Relaxed structures: I-42d AgGaSe2(101) on P42/mnm TiO2(110)

1 cell of AgGaSe2(101) on 2 of TiO2(110), with [010] along [001]; the film is strained by +4.0% and −1.1% in the plane and −1.1% along its normal. The learned potential PET-MAD placed the film on the substrate, for up to three pairs of terminations. DFT then relaxed up to 6 Å on each side of the interface, with the rest of the substrate held and the rest of the film rigid, and the same atoms of each slab alone.

The interface (10 Ag, 10 Ga, 48 O, 20 Se and 24 Ti atoms), relaxed in r2SCAN+rVV10:
112
Lattice="-5.9148 0 0 -2.9574 -6.4877 0 0 0 60.48" pbc="T T F"
O -5.905 -0.003 7.876
O -2.947 -0.003 7.876
Ti -7.375 -6.484 8.938
Ti -4.418 -6.484 8.938
O -7.389 -4.462 9.004
O -4.431 -4.462 9.004
O -4.43 -2.027 9.009
O -1.473 -2.027 9.009
Ti -5.911 -3.243 9.331
Ti -2.954 -3.243 9.331
O -5.915 -6.485 10.414
O -2.957 -6.485 10.414
O -5.915 -3.245 11.128
O -2.957 -3.245 11.128
Ti -5.903 -0.001 12.266
Ti -2.946 -0.001 12.266
O -7.394 -5.19 12.375
O -4.436 -5.19 12.375
O -4.437 -1.301 12.375
O -1.48 -1.301 12.375
Ti -4.437 -3.245 12.487
Ti -1.479 -3.245 12.487
O -5.915 -3.244 13.662
O -2.957 -3.244 13.662
O -2.957 0 14.367
O 0 0 14.367
O -7.394 -4.514 15.636
O -4.436 -4.514 15.636
Ti -5.915 -3.244 15.636
Ti -2.957 -3.244 15.636
O -4.436 -1.974 15.636
O -1.479 -1.974 15.636
Ti -4.436 0 15.636
Ti -1.479 0 15.636
O -2.957 0 16.906
O 0 0 16.906
O -5.915 -3.244 17.61
O -2.957 -3.244 17.61
O -7.394 -5.218 18.88
O -4.436 -5.218 18.88
Ti -4.436 -3.244 18.88
Ti -1.479 -3.244 18.88
O -4.436 -1.27 18.88
O -1.479 -1.27 18.88
Ti -2.957 0 18.88
Ti 0 0 18.88
O -5.915 -3.244 20.15
O -2.957 -3.244 20.15
O -2.957 0 20.854
O 0 0 20.854
O -7.395 -4.523 22.142
O -4.432 -4.523 22.125
Ti -5.907 -3.29 22.136
O -4.436 -1.954 22.098
O -1.478 -1.962 22.11
Ti -4.411 -0.056 22.081
Ti -1.493 -0.071 22.068
Ti -2.965 -3.282 22.202
O -5.91 -6.477 23.413
O -5.929 -0.038 23.386
O -5.87 -3.188 24.058
O -2.981 -3.179 24.093
O -7.444 -5.2 25.248
Ti -5.902 -0.003 25.189
Ti -7.3 -3.185 25.313
Ti -5.917 -6.396 25.359
O -4.387 -5.237 25.497
O -4.428 -1.213 25.515
O -1.506 -1.212 25.467
Ti -4.385 -3.207 25.575
O -5.916 -3.267 26.536
O -2.86 -3.313 26.693
Se -6.782 -5.885 28.017
Ga -2.073 -3.739 28.417
Se -0.83 -1.696 28.869
Ga -5.099 -6.349 29.673
Se -3.723 -4.35 30.075
Ag -5.15 -2.244 30.868
Se -3.493 -0.321 31.62
Ag -8.091 -4.798 32.169
Se -6.608 -2.768 33.02
Ga -2.153 -0.883 33.532
Se -3.84 -5.386 34.161
Ga -5.108 -3.402 34.808
Se -3.654 -1.514 35.321
Ag -8.024 -5.904 36.092
Se -6.44 -3.899 36.763
Ag -2.096 -1.884 37.428
Se -3.651 -6.275 38.211
Ga -5.111 -4.391 38.724
Se -3.84 -2.406 39.352
Ga -5.108 -0.422 39.999
Se -6.611 -5.021 40.512
Ag -2.11 -2.924 41.283
Se -0.525 -0.919 41.954
Ag -5.054 -5.392 42.619
Se -3.651 -3.296 43.402
Ga -5.111 -1.411 43.915
Se -6.798 -5.913 44.544
Ga -2.15 -3.93 45.19
Se -6.611 -2.042 45.703
Ag -5.067 -6.432 46.475
Se -3.482 -4.427 47.146
Ag -5.054 -2.412 47.811
Se -3.642 -0.347 48.59
Ga -8.087 -4.985 49.102
Se -6.831 -2.972 49.692
Ga -2.236 -1.032 50.468
Se -3.795 -5.498 50.847
Ag -4.798 -2.996 51.266
Ag -4.955 -0.193 52.069
Se -3.053 -1.651 52.61

The strained slab of I-42d AgGaSe2(101) alone (10 Ag, 10 Ga and 20 Se atoms), relaxed in r2SCAN+rVV10:
40
Lattice="-5.9148 0 0 -2.9574 -6.4877 0 0 0 38.4" pbc="T T F"
Se -6.65 -5.575 6.863
Se -0.853 -1.673 7.675
Ga -1.793 -3.832 7.979
Ga -5.121 -6.308 8.531
Se -3.773 -4.301 9.168
Ag -5.247 -2.145 9.76
Se -3.458 -0.337 10.52
Ag -8.023 -4.83 11.146
Se -6.606 -2.743 11.966
Ga -2.151 -0.858 12.478
Se -3.838 -5.361 13.107
Ga -5.105 -3.377 13.753
Se -3.651 -1.489 14.266
Ag -8.022 -5.88 15.038
Se -6.437 -3.875 15.709
Ag -2.094 -1.859 16.374
Se -3.648 -6.251 17.157
Ga -5.108 -4.366 17.669
Se -3.838 -2.381 18.298
Ga -5.105 -0.397 18.945
Se -6.609 -4.997 19.458
Ag -2.107 -2.9 20.229
Se -0.522 -0.895 20.9
Ag -5.051 -5.367 21.565
Se -3.648 -3.271 22.348
Ga -5.108 -1.386 22.861
Se -6.795 -5.889 23.489
Ga -2.148 -3.905 24.136
Se -6.609 -2.017 24.649
Ag -5.064 -6.408 25.42
Se -3.48 -4.403 26.091
Ag -5.051 -2.387 26.756
Se -3.639 -0.322 27.535
Ga -8.084 -4.961 28.048
Se -6.829 -2.947 28.637
Ga -2.233 -1.008 29.414
Se -3.792 -5.473 29.793
Ag -4.795 -2.972 30.212
Ag -4.953 -0.168 31.014
Se -3.051 -1.627 31.556

The interface (10 Ag, 10 Ga, 48 O, 20 Se and 24 Ti atoms), relaxed in r2SCAN+rVV10:
112
Lattice="-5.9148 0 0 -2.9574 -6.4877 0 0 0 60.48" pbc="T T F"
O -5.905 -0.003 7.882
O -2.947 -0.003 7.882
Ti -7.375 -6.484 8.944
Ti -4.418 -6.484 8.944
O -7.389 -4.462 9.01
O -4.431 -4.462 9.01
O -4.43 -2.027 9.016
O -1.473 -2.027 9.016
Ti -5.911 -3.243 9.337
Ti -2.954 -3.243 9.337
O -5.915 -6.485 10.42
O -2.957 -6.485 10.42
O -5.915 -3.245 11.134
O -2.957 -3.245 11.134
Ti -5.903 -0.001 12.272
Ti -2.946 -0.001 12.272
O -7.394 -5.19 12.381
O -4.436 -5.19 12.381
O -4.437 -1.301 12.381
O -1.48 -1.301 12.381
Ti -4.437 -3.245 12.493
Ti -1.479 -3.245 12.493
O -5.915 -3.244 13.668
O -2.957 -3.244 13.668
O -2.957 0 14.373
O 0 0 14.373
O -7.394 -4.514 15.643
O -4.436 -4.514 15.643
Ti -5.915 -3.244 15.643
Ti -2.957 -3.244 15.643
O -4.436 -1.974 15.643
O -1.479 -1.974 15.643
Ti -4.436 0 15.643
Ti -1.479 0 15.643
O -2.957 0 16.912
O 0 0 16.912
O -5.915 -3.244 17.616
O -2.957 -3.244 17.616
O -7.394 -5.218 18.886
O -4.436 -5.218 18.886
Ti -4.436 -3.244 18.886
Ti -1.479 -3.244 18.886
O -4.436 -1.27 18.886
O -1.479 -1.27 18.886
Ti -2.957 0 18.886
Ti 0 0 18.886
O -5.915 -3.244 20.156
O -2.957 -3.244 20.156
O -2.957 0 20.86
O 0 0 20.86
Ti -7.405 -6.428 22.061
Ti -4.424 -6.428 22.063
O -7.389 -4.531 22.132
O -4.44 -4.535 22.132
O -4.433 -1.954 22.129
O -1.48 -1.952 22.134
Ti -5.912 -3.197 22.218
Ti -2.954 -3.195 22.215
O -8.865 -6.485 23.417
O -2.965 -0.005 23.384
O -2.961 -3.257 24.089
O -5.907 -3.222 24.093
Ti -5.886 -6.487 25.181
Ti -5.885 -0.008 25.298
O -4.456 -5.246 25.425
O -1.491 -1.245 25.421
O -7.373 -5.259 25.486
Ti -7.375 -3.255 25.513
Ti -4.416 -3.245 25.521
O -4.422 -1.226 25.52
O -5.905 -3.28 26.645
O -2.938 -3.21 26.621
Se -3.511 -6.231 28.076
Ag -2.44 -1.334 28.32
Ag -5.478 -4.595 28.649
Se -4.197 -2.388 29.751
Ga -5.518 -0.38 30.171
Se -7.138 -4.864 30.675
Ga -2.515 -2.923 31.422
Se -1.095 -1.018 31.968
Ag -5.517 -5.418 32.653
Se -3.821 -3.522 33.367
Ag -5.392 -1.507 34.032
Se -6.946 -5.898 34.815
Ga -2.491 -4.013 35.327
Se -1.221 -2.028 35.956
Ga -2.489 -0.045 36.603
Se -3.992 -4.644 37.116
Ag -5.405 -2.547 37.887
Se -3.821 -0.542 38.558
Ag -2.435 -5.014 39.223
Se -6.946 -2.918 40.006
Ga -2.491 -1.033 40.519
Se -4.179 -5.536 41.147
Ga -5.446 -3.552 41.794
Se -3.992 -1.664 42.307
Ag -8.363 -6.055 43.078
Se -6.778 -4.05 43.749
Ag -2.435 -2.035 44.414
Se -3.989 -6.426 45.197
Ga -5.449 -4.541 45.71
Se -4.179 -2.556 46.339
Ga -5.446 -0.573 46.985
Se -6.949 -5.172 47.498
Ag -2.433 -3.074 48.281
Se -0.841 -1.084 48.943
Ag -5.575 -5.752 49.696
Se -4.101 -3.599 50.278
Ga -5.458 -1.606 50.941
Ga -2.134 -4.079 51.497
Se -7.099 -6.238 51.797
Se -1.086 -2.324 52.611

The strained slab of I-42d AgGaSe2(101) alone (10 Ag, 10 Ga and 20 Se atoms), relaxed in r2SCAN+rVV10:
40
Lattice="-5.9148 0 0 -2.9574 -6.4877 0 0 0 38.4" pbc="T T F"
Se -3.395 -6.271 6.856
Ag -2.372 -1.204 7.379
Ag -5.134 -4.899 8.174
Se -4.131 -2.408 8.622
Ga -5.544 -0.402 8.993
Se -7.178 -4.942 9.732
Ga -2.507 -2.935 10.362
Se -1.033 -1.079 10.874
Ag -5.425 -5.492 11.618
Se -3.816 -3.517 12.311
Ag -5.388 -1.501 12.976
Se -6.942 -5.893 13.759
Ga -2.487 -4.008 14.272
Se -1.216 -2.023 14.901
Ga -2.484 -0.039 15.547
Se -3.987 -4.639 16.06
Ag -5.401 -2.542 16.832
Se -3.816 -0.537 17.503
Ag -2.43 -5.009 18.168
Se -6.942 -2.913 18.951
Ga -2.487 -1.028 19.463
Se -4.174 -5.531 20.092
Ga -5.441 -3.547 20.739
Se -3.987 -1.659 21.252
Ag -8.358 -6.05 22.023
Se -6.773 -4.045 22.694
Ag -2.43 -2.029 23.359
Se -3.984 -6.421 24.142
Ga -5.444 -4.536 24.655
Se -4.174 -2.551 25.283
Ga -5.441 -0.567 25.93
Se -6.945 -5.167 26.443
Ag -2.429 -3.069 27.226
Se -0.836 -1.079 27.888
Ag -5.571 -5.746 28.641
Se -4.097 -3.594 29.222
Ga -5.454 -1.601 29.885
Ga -2.129 -4.073 30.441
Se -7.094 -6.233 30.741
Se -1.082 -2.319 31.556
